Relaxed point defects in PtNi3Si4 (Pm)

Each is one defect in a periodic cell, named by the atoms that it adds and removes. Nearby atoms may have rearranged, and its site needn't be the most stable one. Unless it was free, the lattice is the bulk crystal's, which may come from another functional.

One Ni vacancy (Ni23Pt8Si32), relaxed in r2SCAN:
63
Lattice="-5.2191 6.8264 5.6939 5.2191 6.8264 -5.6939 -5.224 -6.8264 -5.7293" pbc="T T T"
Si -0.927 0 -9.144
Ni -2.524 -1.688 -8.589
Ni -2.524 1.688 -8.589
Ni 0.063 1.703 -7.933
Si -3.498 -3.399 -7.393
Si -3.487 0 -7.366
Si -3.498 3.399 -7.393
Si 1.751 3.45 -7.305
Si -1.717 -1.718 -6.395
Si -1.717 1.718 -6.395
Si 3.509 5.124 -6.367
Si -1.727 5.177 -6.389
Pt -5.203 -3.4 -5.744
Pt -5.203 3.4 -5.744
Pt 0.003 3.411 -5.722
Pt -0.034 6.826 -5.705
Ni -2.596 0 -5.033
Ni 2.619 3.44 -4.99
Ni -2.595 3.472 -5.041
Ni 2.617 6.826 -5.012
Si -4.158 -5.132 -4.375
Si -4.191 -1.707 -4.355
Si -4.191 1.707 -4.355
Si -4.158 5.132 -4.375
Si 1.02 1.704 -4.334
Si 0.998 5.131 -4.321
Si -1.104 6.826 -3.477
Si -6.16 -3.419 -3.428
Si -6.164 0 -3.446
Si -0.942 0 -3.423
Si -6.16 3.419 -3.428
Si -0.944 3.422 -3.414
Ni -7.745 -1.714 -2.899
Ni -2.521 -1.7 -2.874
Ni -7.745 1.714 -2.899
Ni -2.521 1.7 -2.874
Ni -2.536 5.063 -2.822
Ni -2.536 8.589 -2.822
Ni -5.168 -1.702 -2.231
Ni -5.168 1.702 -2.231
Ni 0.054 1.701 -2.216
Ni -5.156 5.123 -2.239
Ni 0.029 5.15 -2.219
Ni 0.029 8.502 -2.219
Si -3.473 6.826 -1.699
Si -8.671 0 -1.618
Si -3.484 0 -1.642
Si -3.468 3.376 -1.611
Si -6.946 1.649 -0.695
Si -1.71 1.702 -0.673
Si -1.726 5.102 -0.658
Si -1.726 8.551 -0.658
Pt -10.403 0 -0.035
Pt -5.217 3.415 -0.028
Pt -5.197 6.826 -0.045
Pt 0.007 6.826 -0.019
Ni -7.814 3.355 0.653
Ni -2.6 3.386 0.704
Ni -2.597 6.826 0.68
Si -4.221 1.695 1.373
Si -4.2 5.122 1.36
Si -6.163 3.405 2.28
Ni -5.165 5.125 3.478

One Pt vacancy (Ni24Pt7Si32), relaxed in r2SCAN:
63
Lattice="-5.2191 6.8264 5.6939 5.2191 6.8264 -5.6939 -5.224 -6.8264 -5.7293" pbc="T T T"
Si 0.994 1.521 -10.099
Si -0.894 0 -9.295
Ni -2.516 -1.704 -8.592
Ni -2.516 1.704 -8.592
Ni 0.048 1.704 -7.941
Si -3.482 -3.435 -7.372
Si -3.479 0 -7.367
Si -3.482 3.435 -7.372
Si 1.749 3.412 -7.359
Si -1.712 -1.698 -6.406
Si -1.712 1.698 -6.406
Si -1.737 5.129 -6.396
Si 3.538 5.166 -6.351
Pt -5.197 -3.54 -5.724
Pt -5.202 0 -5.738
Pt 0.013 3.428 -5.741
Pt -5.197 3.54 -5.724
Ni -2.597 0 -5.019
Ni -2.596 3.395 -5.039
Ni -2.61 6.826 -5.046
Ni 2.624 6.826 -5.042
Si -4.213 -1.744 -4.36
Si -4.213 1.744 -4.36
Si -4.225 5.306 -4.405
Si 1.008 1.717 -4.336
Si 1.017 5.117 -4.327
Si -6.184 -3.386 -3.424
Si -6.168 0 -3.436
Si -0.934 0 -3.39
Si -6.184 3.386 -3.424
Si -0.956 3.425 -3.429
Si -0.932 6.826 -3.403
Ni -7.778 -1.651 -2.869
Ni -2.518 -1.7 -2.866
Ni -7.778 1.651 -2.869
Ni -2.518 1.7 -2.866
Ni -2.547 5.137 -2.878
Ni -2.547 8.516 -2.878
Ni -5.169 -1.692 -2.231
Ni -5.169 1.692 -2.231
Ni 0.054 1.714 -2.221
Ni -5.171 5.122 -2.247
Ni 0.059 5.101 -2.198
Ni 0.059 8.551 -2.198
Si -3.47 3.414 -1.666
Si -3.46 0 -1.637
Si -3.469 6.826 -1.621
Si -8.9 0 -1.503
Si -6.956 1.697 -0.702
Si -1.681 1.661 -0.657
Si -1.694 5.105 -0.672
Si -1.694 8.548 -0.672
Pt -5.211 0 -0.022
Pt -5.206 3.399 -0.047
Pt -5.212 6.826 -0.028
Ni -7.815 3.431 0.655
Ni -2.595 3.429 0.68
Ni -2.601 6.826 0.69
Ni -2.595 10.223 0.68
Si -4.202 1.71 1.366
Si -4.211 5.109 1.358
Si -6.176 3.401 2.265
Ni -5.165 5.112 3.472

One Si vacancy (Ni24Pt8Si31), relaxed in r2SCAN:
63
Lattice="-5.2191 6.8264 5.6939 5.2191 6.8264 -5.6939 -5.224 -6.8264 -5.7293" pbc="T T T"
Si -0.883 0 -9.069
Ni -2.54 -1.679 -8.578
Ni -2.54 1.679 -8.578
Ni 0.044 1.767 -7.941
Si 1.745 3.363 -7.36
Si -3.476 -3.382 -7.349
Si -3.496 0 -7.34
Si -3.476 3.382 -7.349
Si -1.687 -1.662 -6.403
Si -1.687 1.662 -6.403
Si -1.719 5.104 -6.365
Si 3.516 5.131 -6.377
Pt 0.028 3.391 -5.719
Ni -2.6 -3.372 -5.047
Ni -2.623 0 -5.013
Ni -2.6 3.372 -5.047
Ni 2.626 3.446 -5.008
Ni -2.603 6.826 -5.009
Ni 2.642 6.826 -4.991
Si 1.076 1.676 -4.369
Si -4.186 -5.114 -4.322
Si -4.217 -1.702 -4.344
Si -4.217 1.702 -4.344
Si -4.186 5.114 -4.322
Si 1.01 5.123 -4.328
Si -0.922 0 -3.477
Si -6.177 -3.42 -3.442
Si -6.17 0 -3.409
Si -6.177 3.42 -3.442
Si -0.94 3.398 -3.429
Si -0.981 6.826 -3.393
Ni -7.747 -1.729 -2.854
Ni -2.524 -1.714 -2.866
Ni -7.747 1.729 -2.854
Ni -2.524 1.714 -2.866
Ni -2.46 5.071 -2.902
Ni -2.46 8.582 -2.902
Ni -5.172 -1.717 -2.224
Ni -5.172 1.717 -2.224
Ni 0.061 1.694 -2.234
Ni -5.175 5.06 -2.247
Ni 0.041 5.119 -2.213
Ni 0.041 8.534 -2.213
Si -8.687 0 -1.659
Si -3.474 3.463 -1.666
Si -3.476 0 -1.642
Si -6.938 1.722 -0.671
Si -1.703 1.696 -0.684
Si -1.792 5.167 -0.694
Si -1.792 8.486 -0.694
Pt -5.141 6.826 -0.05
Pt -10.419 0 -0.045
Pt -5.209 0 -0.026
Pt -5.191 3.435 -0.025
Pt -0.001 3.425 -0.017
Pt -0.011 6.826 -0.007
Pt -0.001 10.228 -0.017
Ni -2.593 3.38 0.686
Ni -2.56 6.826 0.74
Si -4.143 5.151 1.325
Si -4.209 1.704 1.366
Si -6.159 3.428 2.265
Ni -5.158 5.132 3.46
